Relaxed structures: amorphous In36Sn34Si30 oxide

A learned potential made each cell by melting and quenching, and DFT then relaxed it at 0 K.

A cell of the glass, with its volume free (In14O65Si10Sn12), relaxed in r2SCAN+rVV10:
101
Lattice="10.9388 0 0 0 10.9388 0 0 0 10.9388" pbc="T T T"
In 9.24 3.432 0.003
Si 1.417 3.957 0.1
O 5.237 4.902 0.149
O 2.065 5.445 0.337
O 5.187 2.076 0.392
O 7.26 10.735 0.486
Si 2.24 7.027 0.564
O 3.846 7.397 0.821
O 7.268 3.294 0.926
O 7.128 7.489 0.906
O 1.2 10.768 0.872
Si 8.216 6.311 1.391
O 9.718 6.817 1.432
In 2.273 1.456 1.506
O 1.019 3.219 1.528
O 9.635 1.293 1.645
O 9.269 9.445 1.576
Sn 4.611 9.203 1.71
O 3.854 0.108 1.796
O 9.483 3.988 2.038
O 1.581 7.478 2.027
Sn 8.109 10.893 2.38
In 5.191 1.452 2.568
O 3.598 2.839 2.62
O 7.559 5.688 2.774
In 10.546 8.093 2.776
Sn 7.648 3.632 2.909
O 6.114 9.914 2.911
O 7.146 1.598 3.05
Sn 10.694 2.72 3.067
O 3.712 5.452 3.386
O 3.785 8.579 3.379
O 1.157 1.337 3.491
O 5.765 3.772 3.662
Si 4.156 3.942 3.659
Sn 2.653 7.009 3.715
O 8.982 7.831 4.16
O 8.977 2.914 4.308
O 8.728 10.757 4.28
O 0.771 3.832 4.389
O 0.835 6.48 4.358
O 0.282 9.303 4.431
O 4.58 1.067 4.558
In 4.879 9.705 4.855
In 7.474 6.788 5.003
In 2.343 1.414 5.202
O 3.521 3.476 5.165
O 5.602 7.607 5.202
Si 0.682 5.136 5.281
O 2.781 10.302 5.291
Sn 9.428 9.304 5.524
In 8.125 1.446 5.551
O 2.851 7.533 5.724
O 6.359 0.055 5.927
Sn 1.516 9.026 6.049
Si 5.248 1.311 6.071
O 10.226 5.281 6.075
O 7.645 5 6.202
O 6.294 2.546 6.269
O 1.89 5.101 6.407
O 4.65 5.361 6.489
O 7.906 8.437 6.487
Si 3.313 4.361 6.555
O 9.419 0.164 6.779
O 10.698 8.336 6.835
O 3.92 1.254 6.939
O 1.196 2.003 6.918
Si 9.07 4.496 6.852
Sn 4.522 7.322 6.883
O 9.187 2.87 6.966
O 4.743 9.271 7.206
In 6.052 4.152 7.655
In 6.815 9.681 7.677
Sn 10.416 1.518 7.918
O 3.647 3.655 7.945
O 1.775 9.318 8.002
O 9.107 4.945 8.416
O 6.691 0.521 8.621
In 2.652 1.861 8.628
O 6.78 6.012 8.718
O 4.056 7.211 8.82
In 0.085 8.403 8.937
O 0.808 0.782 9.205
In 3.39 9.26 9.233
Si 8.318 6.039 9.298
O 6.506 3.21 9.378
O 6.852 8.524 9.408
O 9.225 7.368 9.501
O 3.734 0.355 9.559
O 9.391 1.727 9.741
O 9.779 9.845 9.849
O 0.098 4.069 10.132
Sn 5.637 0.435 10.229
In 5.5 6.834 10.328
O 1.67 7.973 10.314
O 2.479 2.822 10.53
O 4.968 9.435 10.735
Sn 8.208 8.949 10.774
Sn 10.562 0.441 10.889
Si 5.963 3.501 10.871
O 8.229 5.422 10.857

A cell of the glass, with its volume free (In12O64Si11Sn12), relaxed in r2SCAN+rVV10:
99
Lattice="10.9765 0 0 0 10.9765 0 0 0 10.9765" pbc="T T T"
Sn 2.021 4.74 0.115
O 4.288 4.891 0.056
O 5.333 7.467 0.091
Si 6.398 8.786 0.166
O 2.401 6.687 0.435
O 2.474 2.854 0.537
O 10.311 6.918 0.542
Sn 7.64 3.38 0.622
O 7.941 8.268 0.58
Sn 4.431 2.946 0.941
Sn 8.494 6.34 1.036
O 8.701 1.652 1.086
O 5.724 9.705 1.285
O 9.144 4.437 1.577
In 3.761 9.898 1.713
In 4.329 6.353 1.834
O 2.323 0.38 1.856
O 1.028 4.986 1.97
O 6.627 6.058 2.003
In 0.931 7.112 2.002
O 4.753 1.262 2.086
O 0.015 8.965 2.059
O 0.465 2.014 2.258
O 6.487 3.148 2.29
O 4.051 4.278 2.484
Si 8.65 1.196 2.698
O 2.821 8.147 2.659
O 9.469 10.828 2.704
Sn 10.656 3.737 2.778
Si 1.538 1.098 3.085
Si 5.935 1.795 3.067
O 7.171 0.779 3.209
O 8.793 6.705 3.247
Si 10.604 9.901 3.34
Si 7.156 6.501 3.47
O 9.115 2.504 3.579
O 6.558 7.956 3.796
O 0.844 10.826 3.871
O 4.221 6.432 3.992
O 2.451 1.907 4.107
O 0.507 6.692 4.311
In 4.916 4.449 4.402
O 5.364 2.291 4.513
O 6.896 5.277 4.509
O 10.058 9.137 4.626
O 0.169 3.777 4.71
In 2.469 7.369 4.668
Sn 9.483 7.378 5.135
In 5.503 7.59 5.457
O 4.198 10.807 5.498
Sn 3.666 1.727 5.634
In 9.384 2.962 5.759
O 9.4 5.383 5.798
O 3.685 3.687 5.952
Sn 0.432 5.301 6.031
O 9.855 1.055 6.098
O 3.478 8.408 6.073
O 7.773 7.42 6.223
O 5.23 5.774 6.375
O 2.243 5.94 6.385
Si 4.225 9.717 6.684
O 8.27 9.922 6.743
In 7.319 5.402 6.817
O 7.715 3.387 6.927
O 10.743 7.378 6.85
O 5.7 9.067 6.935
Si 9.468 10.914 7.16
O 2.786 1.515 7.415
O 0.079 3.85 7.423
Sn 3.715 4.985 7.493
O 10.812 10.006 7.501
O 5.335 1.233 7.827
Sn 7.422 8.655 8.005
Si 10.729 8.48 8.063
O 3.64 10.159 8.141
Si 3.875 0.839 8.433
O 5.433 4.295 8.497
O 6.949 6.73 8.524
O 8.842 0.58 8.561
In 6.704 2.532 8.584
Si 0.819 3.593 8.843
O 2.399 4.095 8.812
O 3.924 6.603 8.781
O 9.311 8.417 8.942
O 0.831 8.217 9.232
O 0.55 2.042 9.403
In 2.843 8.082 9.704
O 6.569 9.416 9.662
O 8.515 2.942 9.79
Sn 5.629 5.866 9.776
O 3.661 1.154 9.977
Sn 9.71 1.4 10.098
O 0.308 4.524 10.088
O 6.015 2.602 10.692
O 7.383 5.219 10.706
In 1.831 0.713 10.806
O 10.775 10.871 10.814
In 10.105 8.9 10.94
O 2.693 9.662 10.914

A cell of the glass, with its volume free (In14O67Si11Sn12), relaxed in r2SCAN+rVV10:
104
Lattice="11.2301 0 0 0 11.2301 0 0 0 11.2301" pbc="T T T"
O 8.799 5.478 0.054
O 2.271 8.347 0.163
In 7.626 1.452 0.303
Si 1.954 9.919 0.389
O 1.21 1.757 0.462
O 6.165 5.563 0.504
In 4.838 3.951 0.786
O 7.257 10.613 0.75
O 0.522 10.302 1.127
Si 1.708 4.468 1.164
O 2.431 5.913 1.206
O 9.462 8.798 1.18
O 2.987 10.644 1.43
O 9.201 1.901 1.489
O 5.911 2.248 1.517
In 8.794 6.874 1.522
Si 2.634 7.452 1.468
O 2.944 3.484 1.583
O 6.884 7.983 1.691
Sn 1.457 0.765 2.093
O 4.124 7.741 2.066
O 0.572 4.401 2.319
Sn 5.759 6.604 2.591
O 1.692 8.046 2.648
O 10.526 6.668 2.656
In 11.023 8.985 2.661
In 6.862 9.88 2.658
O 4.918 4.812 2.762
O 7.655 5.84 2.993
Si 6.414 2.118 3.064
O 7.228 0.721 3.285
O 7.607 3.207 3.301
Sn 9.286 1.477 3.385
Si 11.004 5.323 3.424
O 0.061 1.652 3.496
O 2.597 1.674 3.474
O 9.718 10.715 3.457
In 3.198 9.309 3.571
In 3.557 3.471 3.666
O 1.476 10.568 3.741
O 5.054 10.178 3.769
O 9.673 4.504 3.965
Si 8.042 4.628 3.986
O 5.265 2.187 4.192
O 7.819 9.112 4.368
O 5.542 7.151 4.531
O 0.723 5.519 4.75
O 10.791 8.448 4.707
Sn 1.349 0.955 4.988
O 2.854 8.03 5.214
Sn 9.509 9.863 5.223
In 5.114 0.366 5.284
O 7.189 4.746 5.324
O 8.717 1.727 5.368
O 3.518 4.26 5.529
In 4.015 6.355 5.747
O 3.191 0.758 5.877
In 1.015 7.393 5.891
In 6.793 8.288 5.93
O 11.153 11.034 6.079
O 1.241 2.544 6.163
O 6.079 10.243 6.592
In 0.435 4.397 6.665
Si 8.766 2.492 6.817
O 8.191 6.798 6.844
In 3.255 2.582 6.926
O 9.801 3.676 6.896
O 8.764 9.325 6.968
Sn 6.947 5.287 7.21
O 5.599 7.012 7.214
O 2.598 6.223 7.293
O 10.982 6.277 7.264
O 0.187 8.71 7.409
O 5.211 1.508 7.469
O 7.415 3.28 7.534
Si 0.435 10.288 7.453
O 2.019 10.461 7.58
O 5.075 4.419 7.776
O 8.873 1.239 7.883
Sn 9.683 7.686 7.861
O 2.013 3.807 8.322
Sn 5.975 10.927 8.448
O 10.864 10.873 8.694
Sn 3.382 5.218 8.843
O 2.761 1.38 8.89
Sn 5.87 2.841 8.896
Si 2.794 10.968 8.906
O 4.222 10.239 8.991
Si 9.935 0.899 9.066
O 10.824 2.202 9.333
O 7.044 5.856 9.257
In 5.669 7.588 9.293
O 6.826 9.305 9.418
O 9.369 8.144 9.74
O 6.375 1.097 9.797
Sn 1.43 2.555 9.942
O 4.253 3.567 10.039
O 4.065 6.622 10.003
O 1.898 10.559 10.16
O 9.049 0.267 10.284
O 7.144 3.49 10.415
Si 7.372 5.103 10.708
O 1.357 4.342 10.819
Sn 8.521 9.586 10.807

A cell of the glass, with its volume free (In12O64Si11Sn12), relaxed in r2SCAN+rVV10:
99
Lattice="10.9876 0 0 0 10.9876 0 0 0 10.9876" pbc="T T T"
Sn 2.306 2.417 0.141
O 2.109 5.681 0.065
O 7.49 4.403 0.165
In 6.073 9.673 0.226
O 8.103 9.767 0.441
O 10.145 7.087 0.485
Si 5.172 1.535 0.708
O 9.134 1.244 1.136
Sn 1.462 10.148 1.171
O 3.838 2.06 1.445
O 7.514 6.929 1.357
In 7.776 2.865 1.544
O 1.192 3.132 1.569
O 4.451 4.976 1.557
O 1.213 8.199 1.724
O 6.341 1.318 1.788
In 2.325 4.924 1.968
O 5.504 9.616 2.196
In 8.824 10.309 2.268
O 10.956 10.726 2.491
In 10.74 1.996 2.638
O 9.444 3.56 2.626
O 2.616 10.42 2.874
O 0.786 5.9 2.954
Si 7.512 7.135 2.951
O 6.983 4.033 3.168
Si 1.154 7.409 3.152
O 8.245 8.613 3.409
In 5.161 4.935 3.536
Sn 4.532 10.488 3.586
O 6.14 6.781 3.712
O 3.111 4.479 3.842
O 8.746 6.297 3.798
O 2.655 7.68 3.766
O 8.758 0.654 3.861
O 0.171 8.284 4.104
O 1.048 1.597 4.247
Sn 8.613 4.344 4.297
In 0.902 10.489 4.407
In 2.873 2.697 4.714
O 6.237 10.96 4.722
Si 7.616 0.796 4.966
O 4.573 8.952 5.024
O 3.642 0.76 5.068
O 10.273 3.656 5.13
Sn 9.439 7.924 5.058
O 5.022 3.362 5.226
Si 3.121 8.22 5.203
O 7.482 2.38 5.278
O 2.24 9.497 5.775
O 10.256 9.833 5.78
O 7.241 4.699 6.038
Si 6.346 3.276 6.132
O 2.977 6.992 6.197
O 7.826 8.202 6.168
O 9.668 6.382 6.313
O 8.029 0.082 6.423
Si 10.879 2.855 6.364
In 6.229 9.406 6.369
O 10.318 1.349 6.541
O 1.558 2.879 6.495
Si 9.621 10.912 6.825
Sn 3.212 0.068 6.923
O 3.838 4.75 7.319
In 7.428 6.409 7.277
Si 2.956 6.098 7.529
O 6.289 2.666 7.611
O 5.744 7.704 7.569
O 5.026 10.58 7.603
O 10.343 3.689 7.693
O 1.532 5.388 7.933
O 1.514 10.949 7.86
O 3.675 1.736 8.022
In 10.504 6.021 8.139
Sn 2.58 3.468 8.198
O 9.784 10.405 8.36
O 3.47 7.048 8.73
Sn 5.605 1.254 8.834
O 0.426 7.766 8.887
O 8.582 6.527 8.971
Si 5.074 7.248 9
Sn 0.676 9.751 9.124
O 5.821 5.808 9.188
Si 10.432 3.253 9.299
O 7.169 0.147 9.366
O 1.035 2.8 9.434
O 9.431 2.063 9.563
O 3.454 3.598 10.007
O 10.201 4.69 10.005
O 5.24 8.192 10.239
Sn 8.964 0.259 10.269
O 5.79 2.53 10.506
O 2.011 9.003 10.501
O 4.807 0.299 10.649
In 5.326 4.616 10.757
Sn 1.013 7.22 10.839
O 10.663 10.209 10.785
O 1.874 0.573 10.872
Sn 8.657 5.978 10.92
